Relaxed structures from a DFT study of V on Si's site at the 90° Shockley partial in Si (Fd-3m)

They can include metastable forms and reference structures, such as a clean host or a free molecule. Learned potentials proposed many of the starting structures, and made any amorphous part.

The defect in the dipole's cell (Si575V, charge -1, net moment 2 μB), relaxed in r2SCAN:
576
Lattice="18.8602 -18.9094 0.0129 21.0645 18.9094 -0.0214 0 0 15.3992" pbc="T T T"
Si 19.637 -16.15 0.025
Si 21.826 -15.352 0.023
Si 15.074 -12.987 0.019
Si 21.736 -12.995 0.016
Si 17.295 -12.198 0.019
Si 23.92 -12.169 0.012
Si 10.553 -9.859 0.017
Si 17.266 -9.831 0.014
Si 23.892 -9.83 0.006
Si 19.491 -9.049 0.012
Si 19.525 -6.687 0.011
Si 28.321 -5.979 0.006
Si 8.257 -5.884 0.013
Si 15.072 -5.89 0.006
Si 21.754 -5.899 0.007
Si 28.341 -3.652 0.009
Si 34.761 -3.597 0.01
Si 8.181 -3.511 0.001
Si 15.171 -3.525 0.004
Si 21.866 -3.539 0.008
Si 30.536 -2.889 0.038
Si 3.671 -2.76 0.025
Si 17.446 -2.751 0.004
Si 24.104 -2.751 0.002
Si 17.749 -0.402 0.013
Si 36.609 -0.404 0.017
Si 1.072 0.396 0.043
Si 19.992 0.399 -0.003
Si 34.358 0.374 0.018
Si 20.275 2.749 0.007
Si 34.007 2.738 0.03
Si 7.341 2.789 0.003
Si 13.748 2.896 0.016
Si 22.53 3.537 0.011
Si 15.958 3.609 0.006
Si 36.222 3.555 0.006
Si 29.388 5.796 0.028
Si 16.017 5.945 0.008
Si 22.629 5.896 0.006
Si 18.228 6.715 0.003
Si 24.878 6.663 0.014
Si 31.621 6.653 0.007
Si 24.898 9.034 0.007
Si 18.244 9.063 0.006
Si 13.842 9.838 0.02
Si 27.133 9.82 0.019
Si 20.454 9.851 0
Si 13.807 12.174 0.049
Si 20.414 12.208 0
Si 27.102 12.198 0.005
Si 15.995 12.97 -0.001
Si 22.625 12.993 -0.001
Si 22.526 15.353 0
Si 18.067 16.147 0.001
Si 3.34 -0.4 0.089
Si 7.627 0.426 0.075
Si 29.407 3.391 0.086
Si 30.653 -0.57 0.331
Si 13.351 0.614 0.263
Si 11.137 0.617 1.256
Si 11.719 -3.423 1.807
Si 33.088 -0.511 1.811
Si 10.581 2.868 1.76
Si 16.318 -16.138 1.948
Si 18.521 -15.343 1.949
Si 18.424 -12.985 1.942
Si 25.025 -12.962 1.923
Si 13.921 -12.219 1.944
Si 20.631 -12.197 1.939
Si 13.909 -9.837 1.933
Si 20.6 -9.84 1.934
Si 27.185 -9.821 1.904
Si 29.403 -9.095 1.924
Si 9.434 -9.042 1.946
Si 16.144 -9.045 1.941
Si 22.808 -9.041 1.933
Si 29.389 -6.776 1.929
Si 16.175 -6.673 1.942
Si 22.842 -6.69 1.931
Si 9.435 -6.637 1.932
Si 18.421 -5.898 1.936
Si 25.058 -5.906 1.921
Si 11.687 -5.822 1.871
Si 25.166 -3.555 1.921
Si 18.526 -3.536 1.938
Si 27.384 -2.776 1.941
Si 33.673 -2.8 1.931
Si 14.058 -2.698 1.908
Si 20.778 -2.748 1.927
Si 28.046 -0.491 1.94
Si 21.07 -0.398 1.911
Si 23.35 0.379 1.86
Si 37.682 0.408 1.927
Si 23.653 2.729 1.917
Si 4.075 2.759 1.938
Si 16.974 2.759 1.935
Si 19.202 3.548 1.931
Si 25.959 3.456 1.919
Si 32.759 3.469 1.934
Si 6.227 3.606 1.907
Si 12.715 3.732 1.92
Si 26.011 5.84 1.922
Si 19.302 5.904 1.928
Si 32.76 5.852 1.928
Si 12.737 6.039 1.928
Si 14.95 6.747 1.931
Si 21.529 6.695 1.927
Si 8.343 6.766 1.861
Si 28.275 9.012 1.939
Si 14.948 9.077 1.939
Si 21.556 9.056 1.927
Si 23.784 9.84 1.927
Si 17.147 9.859 1.927
Si 17.102 12.204 1.927
Si 23.752 12.206 1.926
Si 19.297 12.996 1.923
Si 25.976 13.005 1.929
Si 19.191 15.348 1.918
Si 21.381 16.145 1.92
Si 21.059 18.503 1.933
Si 31.562 -5.958 1.996
Si 31.511 -3.617 2.034
Si 4.828 -3.538 1.953
Si 7.052 -2.707 1.959
Si 14.534 -0.371 2.008
Si 4.473 0.412 2.007
Si 16.753 0.404 1.959
Si 30.553 2.489 1.985
Si 28.274 6.607 1.961
Si 6.787 -0.341 2.111
V 30.589 0.022 2.571
Si 11.235 -0.341 3.465
Si 26.647 0.305 3.705
Si 34.261 0.37 3.728
Si 9.471 3.683 3.696
Si 26.093 -9.064 3.837
Si 12.779 -9.025 3.85
Si 26.099 -6.735 3.848
Si 12.794 -6.627 3.827
Si 21.862 -3.546 3.845
Si 24.09 -2.756 3.836
Si 10.657 -2.647 3.755
Si 24.378 -0.407 3.792
Si 36.565 -0.403 3.815
Si 33.996 2.739 3.831
Si 13.69 2.784 3.826
Si 22.542 3.533 3.837
Si 36.218 3.545 3.849
Si 22.64 5.898 3.844
Si 9.453 6.008 3.763
Si 18.211 6.693 3.85
Si 24.891 6.669 3.838
Si 11.645 6.775 3.849
Si 18.234 9.045 3.847
Si 24.916 9.048 3.844
Si 20.444 9.84 3.85
Si 20.405 12.197 3.847
Si 27.145 12.245 3.847
Si 22.614 12.984 3.847
Si 22.508 15.342 3.843
Si 18.082 16.156 3.838
Si 19.645 -16.145 3.874
Si 21.832 -15.343 3.874
Si 15.074 -12.998 3.864
Si 21.736 -12.991 3.864
Si 17.295 -12.206 3.867
Si 23.928 -12.193 3.858
Si 10.55 -9.868 3.868
Si 17.268 -9.841 3.861
Si 23.894 -9.849 3.854
Si 19.492 -9.056 3.859
Si 19.526 -6.695 3.855
Si 28.315 -6.023 3.856
Si 15.056 -5.865 3.864
Si 21.75 -5.902 3.852
Si 8.32 -5.804 3.866
Si 28.334 -3.713 3.855
Si 34.775 -3.576 3.857
Si 15.13 -3.489 3.869
Si 8.307 -3.389 3.856
Si 3.646 -2.768 3.867
Si 17.425 -2.739 3.864
Si 3.323 -0.407 3.875
Si 17.732 -0.39 3.917
Si 1.088 0.404 3.853
Si 13.434 0.427 3.901
Si 20.006 0.397 3.864
Si 27.059 2.645 3.862
Si 20.286 2.749 3.85
Si 7.297 2.892 3.858
Si 29.41 3.332 3.899
Si 15.907 3.558 3.854
Si 29.385 5.761 3.899
Si 15.995 5.911 3.854
Si 31.614 6.641 3.856
Si 11.638 9.094 3.854
Si 13.848 9.842 3.864
Si 27.155 9.851 3.852
Si 13.819 12.172 3.883
Si 16 12.986 3.852
Si 30.436 -2.747 3.984
Si 7.702 0.601 4.126
Si 29.722 -0.533 4.757
Si 9.906 0.607 5.127
Si 27.558 -0.644 5.627
Si 10.448 2.85 5.628
Si 11.709 -3.432 5.741
Si 33.398 -0.414 5.745
Si 23.336 0.396 5.735
Si 37.695 0.403 5.731
Si 25.91 3.5 5.749
Si 8.359 6.749 5.713
Si 16.304 -16.147 5.797
Si 18.511 -15.355 5.801
Si 18.416 -12.996 5.795
Si 25.025 -12.945 5.796
Si 13.943 -12.201 5.789
Si 20.623 -12.209 5.791
Si 20.586 -9.855 5.787
Si 13.917 -9.826 5.774
Si 27.197 -9.827 5.756
Si 22.792 -9.066 5.779
Si 29.402 -9.062 5.79
Si 9.429 -9.046 5.791
Si 16.152 -9.043 5.784
Si 16.183 -6.676 5.778
Si 22.808 -6.723 5.78
Si 29.399 -6.739 5.796
Si 9.431 -6.645 5.788
Si 25.015 -5.959 5.773
Si 31.591 -5.96 5.819
Si 18.427 -5.901 5.779
Si 11.679 -5.829 5.765
Si 4.812 -3.554 5.782
Si 25.065 -3.63 5.776
Si 31.56 -3.626 5.838
Si 18.538 -3.542 5.776
Si 27.269 -2.935 5.772
Si 33.698 -2.775 5.785
Si 7.022 -2.71 5.773
Si 14.018 -2.693 5.818
Si 20.789 -2.748 5.771
Si 21.088 -0.399 5.773
Si 4.312 0.406 5.827
Si 16.597 0.41 5.842
Si 23.627 2.745 5.768
Si 4.079 2.772 5.786
Si 16.963 2.752 5.78
Si 19.199 3.54 5.771
Si 32.862 3.514 5.795
Si 6.237 3.629 5.802
Si 12.663 3.584 5.753
Si 12.707 5.929 5.758
Si 19.301 5.9 5.773
Si 25.991 5.871 5.769
Si 32.786 5.887 5.778
Si 28.248 6.641 5.784
Si 14.917 6.705 5.776
Si 21.531 6.685 5.769
Si 14.932 9.048 5.783
Si 21.556 9.047 5.771
Si 28.264 9.032 5.78
Si 17.14 9.829 5.769
Si 23.784 9.827 5.769
Si 17.106 12.174 5.762
Si 23.747 12.194 5.768
Si 19.296 12.992 5.77
Si 25.969 12.99 5.769
Si 19.197 15.349 5.763
Si 21.39 16.146 5.769
Si 21.097 18.511 5.758
Si 6.522 -0.375 5.886
Si 14.273 -0.332 5.945
Si 30.642 2.676 5.887
Si 31.222 0.374 6.257
Si 9.811 -0.373 7.314
Si 10.405 -2.681 7.599
Si 26.686 0.34 7.589
Si 34.498 0.371 7.641
Si 9.466 3.674 7.587
Si 9.444 5.997 7.638
Si 19.644 -16.149 7.725
Si 21.831 -15.349 7.724
Si 15.073 -12.993 7.719
Si 21.74 -12.991 7.716
Si 17.294 -12.201 7.72
Si 23.925 -12.163 7.713
Si 10.548 -9.864 7.719
Si 17.262 -9.835 7.714
Si 23.899 -9.822 7.707
Si 19.487 -9.052 7.712
Si 12.784 -9.05 7.7
Si 26.107 -9.04 7.682
Si 12.814 -6.664 7.676
Si 19.516 -6.691 7.711
Si 26.126 -6.701 7.695
Si 8.255 -5.883 7.711
Si 15.07 -5.893 7.705
Si 21.742 -5.903 7.706
Si 28.339 -5.935 7.717
Si 28.385 -3.591 7.724
Si 34.799 -3.625 7.683
Si 8.18 -3.51 7.701
Si 15.171 -3.526 7.703
Si 21.844 -3.544 7.707
Si 3.671 -2.761 7.722
Si 17.446 -2.752 7.701
Si 24.074 -2.758 7.697
Si 17.752 -0.402 7.707
Si 24.399 -0.408 7.653
Si 36.712 -0.406 7.683
Si 1.08 0.397 7.743
Si 19.996 0.399 7.684
Si 20.273 2.749 7.7
Si 27.019 2.694 7.669
Si 34.017 2.711 7.722
Si 7.341 2.789 7.703
Si 13.751 2.894 7.714
Si 29.334 3.434 7.733
Si 22.527 3.537 7.694
Si 15.961 3.608 7.702
Si 36.226 3.551 7.714
Si 29.359 5.829 7.716
Si 16.02 5.944 7.7
Si 22.627 5.897 7.699
Si 31.609 6.644 7.701
Si 11.649 6.739 7.678
Si 18.231 6.715 7.699
Si 24.875 6.664 7.697
Si 24.896 9.035 7.7
Si 11.645 9.06 7.683
Si 18.246 9.063 7.698
Si 13.847 9.836 7.708
Si 20.457 9.848 7.697
Si 27.131 9.821 7.706
Si 13.818 12.172 7.729
Si 20.415 12.205 7.695
Si 27.1 12.199 7.7
Si 16.014 12.949 7.686
Si 22.626 12.991 7.696
Si 22.526 15.351 7.695
Si 18.097 16.139 7.693
Si 30.596 -2.837 7.823
Si 3.344 -0.4 7.788
Si 7.624 0.426 7.776
Si 13.356 0.613 7.962
Si 31.158 -0.613 8.409
Si 11.14 0.615 8.953
Si 33.342 -0.604 9.422
Si 11.72 -3.421 9.507
Si 10.584 2.866 9.458
Si 16.326 -16.143 9.65
Si 18.424 -12.988 9.642
Si 25.025 -12.964 9.623
Si 13.896 -12.253 9.642
Si 20.631 -12.199 9.639
Si 13.892 -9.86 9.632
Si 20.597 -9.842 9.633
Si 27.186 -9.825 9.602
Si 16.132 -9.061 9.641
Si 29.405 -9.104 9.619
Si 9.431 -9.038 9.644
Si 22.805 -9.044 9.632
Si 29.398 -6.786 9.623
Si 16.165 -6.684 9.642
Si 22.83 -6.694 9.629
Si 9.433 -6.634 9.631
Si 18.411 -5.906 9.637
Si 25.045 -5.914 9.62
Si 11.686 -5.82 9.57
Si 25.13 -3.562 9.621
Si 18.515 -3.541 9.64
Si 33.745 -2.899 9.633
Si 20.763 -2.751 9.63
Si 27.346 -2.795 9.645
Si 14.06 -2.697 9.608
Si 21.035 -0.398 9.622
Si 27.575 -0.436 9.586
Si 23.296 0.393 9.581
Si 37.702 0.404 9.633
Si 23.622 2.741 9.62
Si 4.075 2.758 9.639
Si 16.978 2.761 9.634
Si 32.731 3.384 9.635
Si 19.208 3.547 9.632
Si 25.916 3.49 9.619
Si 6.227 3.604 9.607
Si 12.718 3.729 9.618
Si 32.719 5.801 9.624
Si 19.304 5.905 9.627
Si 25.991 5.866 9.624
Si 12.74 6.035 9.625
Si 14.954 6.741 9.625
Si 21.532 6.692 9.627
Si 8.343 6.762 9.56
Si 28.265 9.032 9.636
Si 14.954 9.068 9.628
Si 21.556 9.054 9.627
Si 23.784 9.836 9.627
Si 17.153 9.852 9.625
Si 17.112 12.195 9.625
Si 23.75 12.204 9.627
Si 19.305 12.99 9.623
Si 25.974 13.002 9.628
Si 19.202 15.341 9.619
Si 21.389 16.142 9.621
Si 21.073 18.502 9.637
Si 18.526 -15.345 9.65
Si 31.591 -6.021 9.699
Si 31.572 -3.7 9.742
Si 4.824 -3.539 9.653
Si 7.049 -2.708 9.659
Si 14.541 -0.37 9.709
Si 4.466 0.409 9.713
Si 16.763 0.405 9.66
Si 30.375 2.653 9.718
Si 28.25 6.636 9.653
Si 6.782 -0.342 9.813
Si 29.762 0.35 9.971
Si 11.238 -0.34 11.163
Si 34.262 0.34 11.427
Si 9.471 3.679 11.394
Si 26.086 -9.077 11.534
Si 12.776 -9.027 11.549
Si 26.086 -6.751 11.543
Si 12.792 -6.627 11.526
Si 28.301 -6.054 11.54
Si 28.318 -3.749 11.545
Si 21.845 -3.549 11.549
Si 24.07 -2.76 11.542
Si 10.657 -2.646 11.454
Si 24.297 -0.405 11.53
Si 36.564 -0.413 11.51
Si 26.516 0.363 11.498
Si 33.988 2.709 11.536
Si 13.692 2.785 11.526
Si 36.211 3.535 11.541
Si 9.452 6.002 11.461
Si 11.646 6.766 11.546
Si 11.64 9.083 11.549
Si 27.143 12.248 11.55
Si 22.506 15.34 11.55
Si 18.099 16.147 11.544
Si 19.644 -16.148 11.577
Si 21.831 -15.346 11.574
Si 15.065 -13.008 11.562
Si 21.733 -12.995 11.564
Si 17.289 -12.212 11.564
Si 23.925 -12.199 11.557
Si 10.548 -9.867 11.564
Si 23.888 -9.857 11.553
Si 17.263 -9.847 11.56
Si 19.487 -9.06 11.558
Si 19.52 -6.699 11.555
Si 15.055 -5.866 11.565
Si 21.743 -5.905 11.553
Si 8.319 -5.803 11.566
Si 34.808 -3.611 11.585
Si 15.129 -3.489 11.571
Si 8.306 -3.388 11.556
Si 3.644 -2.77 11.571
Si 17.424 -2.738 11.569
Si 3.315 -0.41 11.585
Si 17.733 -0.389 11.629
Si 1.074 0.399 11.572
Si 13.437 0.428 11.6
Si 20.008 0.398 11.589
Si 26.99 2.695 11.578
Si 20.285 2.751 11.559
Si 7.297 2.889 11.558
Si 22.54 3.535 11.556
Si 15.909 3.559 11.554
Si 29.355 5.833 11.607
Si 15.996 5.912 11.554
Si 22.637 5.9 11.552
Si 31.609 6.639 11.556
Si 18.212 6.694 11.552
Si 24.887 6.672 11.555
Si 18.234 9.046 11.552
Si 24.913 9.051 11.551
Si 13.859 9.806 11.563
Si 20.445 9.839 11.553
Si 27.152 9.854 11.559
Si 13.842 12.124 11.585
Si 20.404 12.197 11.553
Si 16.015 12.957 11.562
Si 22.614 12.982 11.551
Si 30.455 -2.892 11.663
Si 29.319 3.441 11.659
Si 7.701 0.598 11.827
Si 29.864 -0.646 12.116
Si 9.908 0.606 12.825
Si 27.708 -0.628 13.237
Si 10.448 2.85 13.328
Si 11.709 -3.431 13.44
Si 8.356 6.741 13.41
Si 16.295 -16.151 13.495
Si 18.504 -15.359 13.497
Si 18.412 -12.998 13.493
Si 25.022 -12.95 13.495
Si 13.942 -12.201 13.486
Si 20.621 -12.21 13.489
Si 20.586 -9.854 13.485
Si 13.917 -9.825 13.472
Si 27.191 -9.837 13.454
Si 22.793 -9.064 13.477
Si 29.398 -9.08 13.483
Si 9.43 -9.045 13.492
Si 16.153 -9.043 13.483
Si 29.391 -6.762 13.484
Si 16.184 -6.676 13.479
Si 22.813 -6.717 13.477
Si 9.432 -6.644 13.487
Si 31.597 -6.026 13.51
Si 18.429 -5.901 13.481
Si 25.022 -5.949 13.467
Si 11.68 -5.828 13.464
Si 31.564 -3.712 13.526
Si 4.812 -3.555 13.485
Si 25.081 -3.613 13.468
Si 18.539 -3.542 13.48
Si 27.29 -2.914 13.451
Si 33.68 -2.794 13.481
Si 7.022 -2.71 13.474
Si 14.018 -2.691 13.518
Si 20.791 -2.748 13.481
Si 21.099 -0.4 13.504
Si 33.386 -0.431 13.451
Si 4.312 0.404 13.529
Si 16.593 0.412 13.547
Si 23.355 0.392 13.505
Si 37.639 0.391 13.461
Si 23.629 2.744 13.49
Si 4.078 2.769 13.487
Si 16.961 2.755 13.484
Si 19.198 3.542 13.479
Si 25.912 3.499 13.51
Si 32.859 3.518 13.486
Si 6.236 3.625 13.501
Si 12.662 3.584 13.453
Si 12.706 5.929 13.46
Si 19.3 5.902 13.477
Si 25.991 5.872 13.491
Si 32.786 5.89 13.478
Si 14.917 6.7 13.481
Si 21.53 6.687 13.477
Si 28.245 6.651 13.522
Si 14.933 9.041 13.495
Si 21.555 9.048 13.476
Si 28.263 9.04 13.491
Si 17.139 9.828 13.48
Si 23.783 9.828 13.477
Si 17.104 12.173 13.484
Si 23.747 12.195 13.473
Si 19.293 12.994 13.478
Si 25.968 12.99 13.474
Si 19.194 15.352 13.48
Si 21.386 16.146 13.478
Si 21.062 18.508 13.475
Si 6.522 -0.376 13.587
Si 14.27 -0.331 13.647
Si 30.627 2.707 13.551
Si 31.183 0.391 13.677
Si 9.812 -0.373 15.012
Si 10.405 -2.681 15.298
Si 9.466 3.674 15.287
Si 9.443 5.997 15.339
Si 26.098 -9.055 15.38
Si 12.789 -9.045 15.399
Si 12.816 -6.661 15.375
Si 26.11 -6.721 15.391
Si 24.545 -0.419 15.37
Si 26.929 0.266 15.353
Si 27.095 2.646 15.386
Si 11.647 6.741 15.379
Si 11.641 9.063 15.386
